Ni7AlGe2 (I4/mmm)

This crystal was modelled from Pt7AlGe2 (I4/mmm; itself a constructed crystal) by replacing Pt by Ni.

VASP relaxed the cell in r2SCAN, with PBE PAW potentials (Al, Ni, Ge_d), a 500 eV cutoff, Gaussian smearing of 0.1 eV. A copy was also relaxed with the machine-learned potential PET-OMat-S and BEEF-vdW (VASP).

Computing times, on virtual CPUs of a shared Intel Xeon server
Method | k-points | One run
r2SCAN (VASP) | 8×8×8 | 3.5 min on 6 CPUs
BEEF-vdW (VASP) | 8×8×8 | 2.7 min on 2 CPUs
PET-OMat-S | n/a | under 1 s on 1 CPU
One run is the wall time to compute the 10-atom cell from scratch, at fixed geometry with those k-points, plus any analysis of its bands, orbitals and charges, which differs between methods.

The properties listed below are for a state with no moment on Ni. BEEF-vdW is a GGA with nonlocal correlation for dispersion forces, fitted with surface chemistry in mind. The density of states is a broadened average over interpolated bands, and can be 20% or more from the value at the Fermi level itself.

The crystal is tetragonal (I4/mmm). Its primitive cell in extended XYZ format, in Å:
10
Lattice="0 -3.6875 0 -3.6875 0 0 1.8438 -1.8438 -9.0157" pbc="T T T"
Al -1.844 -1.844 0
Ge -1.844 -1.844 -5.947
Ge 0 -3.688 -3.069
Ni 0 0 0
Ni -1.844 -3.688 -4.508
Ni 0 -1.844 -4.508
Ni -1.844 -3.688 -7.36
Ni 0 -1.844 -1.656
Ni 0 -1.844 -7.36
Ni -1.844 -3.688 -1.656

Formation energy (eV/atom): r2SCAN gives −0.264, PET-OMat-S gives −0.272, BEEF-vdW gives −0.262
Volume per atom (Å³): r2SCAN gives 12.26, PET-OMat-S gives 12.58, BEEF-vdW gives 12.88
Bulk modulus (GPa): PET-OMat-S gives 161
Density of states at E_F (states/eV per atom): r2SCAN gives 0.44, BEEF-vdW gives 0.49

It has no band gap in r2SCAN, and the states at the Fermi level are mainly Ni d.

At 0 K, PET-OMat-S finds no imaginary vibration in a supercell of 40 atoms.